Relaxed surfaces of Fe2GaSi (P4/mmm)

Miller indices refer to the conventional cell with roughly a = 2.8 Å, c = 5.7 Å. A slab's termination, or an adsorbate's site, needn't be the most stable one. Unless it was free, the lattice is the bulk crystal's, which may come from another functional.

A (211) slab (36 Fe, 18 Ga and 18 Si atoms, net moment 31.2 μB), relaxed in r2SCAN:
72
Lattice="6.8882 0 0 0.1999 10.4324 0 0 0 25.0354" pbc="T T F"
Si 4.805 9.622 7.138
Ga 5.485 3.094 7.248
Ga 2.444 8.373 7.15
Fe 3.054 3.79 7.411
Fe 6.954 8.793 7.524
Fe 0.97 2.444 7.862
Fe 4.553 7.459 7.868
Si 6.698 6.552 8.012
Si 3.397 1.579 8.195
Fe 5.747 0.789 8.406
Fe 2.19 5.988 8.455
Ga 1.199 0.08 8.588
Ga 4.644 5.154 8.682
Fe 0.265 4.478 8.998
Fe 3.671 9.813 9.129
Si 2.371 3.67 9.601
Fe 1.194 8.095 9.554
Si 5.769 8.936 9.552
Fe 4.563 2.899 9.765
Ga 6.883 2.191 10.132
Ga 3.57 7.445 10.082
Fe 5.948 6.706 10.316
Fe 2.337 1.488 10.357
Si 4.566 0.726 10.751
Si 1.237 5.909 10.794
Fe 3.448 5.15 10.992
Fe 6.977 10.306 10.959
Ga 5.788 4.433 11.265
Ga 2.421 9.66 11.285
Fe 1.242 3.739 11.605
Fe 4.768 8.959 11.61
Si 3.441 2.933 11.925
Si 6.953 8.15 11.941
Fe 5.649 2.153 12.219
Fe 2.299 7.389 12.198
Ga 1.115 1.451 12.518
Ga 4.659 6.667 12.518
Fe 3.469 0.748 12.816
Fe 0.13 5.945 12.837
Si 2.364 5.184 13.095
Si 5.876 10.401 13.11
Fe 4.549 4.375 13.425
Fe 1.188 9.595 13.431
Ga 6.897 3.674 13.75
Ga 3.53 8.901 13.771
Fe 5.87 8.184 14.043
Fe 2.341 3.028 14.077
Si 1.192 7.424 14.241
Si 4.551 2.175 14.285
Fe 6.78 1.414 14.678
Fe 3.37 6.628 14.719
Ga 2.235 0.71 14.903
Ga 5.748 5.889 14.953
Fe 4.555 0.002 15.27
Si 6.947 9.663 15.434
Si 3.548 4.397 15.483
Fe 1.236 5.239 15.482
Fe 5.646 3.52 15.907
Fe 2.164 8.855 16.037
Ga 1.031 2.821 16.447
Ga 4.673 8.179 16.354
Fe 3.37 2.112 16.63
Fe 0.239 7.345 16.581
Si 5.72 1.323 16.84
Si 2.619 6.782 17.024
Fe 1.259 0.457 17.173
Fe 4.764 5.874 17.168
Fe 2.364 4.541 17.512
Fe 6.263 9.544 17.625
Ga 3.833 10.239 17.788
Si 4.513 3.712 17.897
Ga 6.873 4.96 17.885

A (101) slab (20 Fe, 10 Ga and 10 Si atoms, net moment 8.3 μB), relaxed in r2SCAN:
40
Lattice="5.542 0 0 0 6.3063 0 0 0 26.5858" pbc="T T F"
Si 1.386 1.656 7.171
Ga 4.157 4.198 7.665
Ga 1.386 4.282 7.736
Fe 2.854 6.248 7.798
Fe 5.459 6.248 7.798
Fe 2.79 2.534 8.82
Fe 5.523 2.534 8.82
Si 1.386 0.741 9.634
Si 4.157 0.778 9.62
Fe 2.784 5.192 10.004
Fe 5.529 5.192 10.004
Ga 4.157 3.245 10.779
Ga 1.386 3.254 10.782
Fe 0.003 1.243 11.398
Fe 2.768 1.243 11.398
Si 1.386 5.807 12.103
Si 4.157 5.811 12.098
Fe 0 4.022 12.653
Fe 2.771 4.022 12.653
Ga 1.386 2.045 13.293
Ga 4.157 2.044 13.292
Fe 0 0.068 13.933
Fe 2.771 0.068 13.933
Si 1.386 4.584 14.488
Si 4.157 4.588 14.483
Fe 2.774 2.846 15.188
Fe 5.539 2.846 15.188
Ga 1.386 0.845 15.806
Ga 4.157 0.835 15.804
Fe 0.013 5.203 16.582
Fe 2.758 5.203 16.582
Si 1.386 3.311 16.966
Si 4.157 3.348 16.952
Fe 0.019 1.556 17.766
Fe 2.752 1.556 17.766
Fe 0.083 4.148 18.788
Fe 2.688 4.148 18.788
Ga 4.157 6.114 18.85
Ga 1.386 6.198 18.921
Si 4.157 2.434 19.415

A (211) slab (18 Fe, 9 Ga and 9 Si atoms, net moment 16.1 μB), relaxed in r2SCAN with the first 14 atoms held:
36
Lattice="6.1961 0 0 -2.4785 5.7988 0 0 0 24.7125" pbc="T T F"
Fe 0 2.8 10.379
Si 1.859 4.224 10.702
Fe 3.718 5.647 11.025
Ga 1.859 1.457 11.307
Fe 3.718 3.065 11.59
Si -0.62 4.488 11.912
Fe 3.718 0.113 12.235
Ga -0.62 1.721 12.518
Fe 1.239 3.33 12.8
Si 3.098 4.753 13.123
Fe 1.239 0.378 13.446
Ga 3.098 1.986 13.728
Fe -1.239 3.595 14.011
Si 0.62 5.018 14.334
Si 2.847 3.322 6.941
Ga 2.851 0.726 7.158
Fe -1.405 4.708 7.497
Fe 4.765 2.202 7.828
Si 0.585 3.484 8.083
Fe 2.372 5.209 8.409
Ga 0.552 0.991 8.697
Fe 2.437 2.549 9.155
Fe 0.03 5.357 9.5
Si 4.284 3.902 9.613
Ga 4.331 1.207 10.094
Fe 4.909 0.717 14.765
Ga 0.616 2.282 14.9
Fe 2.478 3.817 15.241
Si -1.915 5.256 15.419
Fe 2.386 0.792 16.118
Ga 4.273 2.499 16.447
Fe -0.009 4.143 16.536
Si 1.996 5.516 16.89
Fe 0.195 1.315 17.11
Ga 1.974 2.997 17.666
Fe 4.09 4.696 17.708
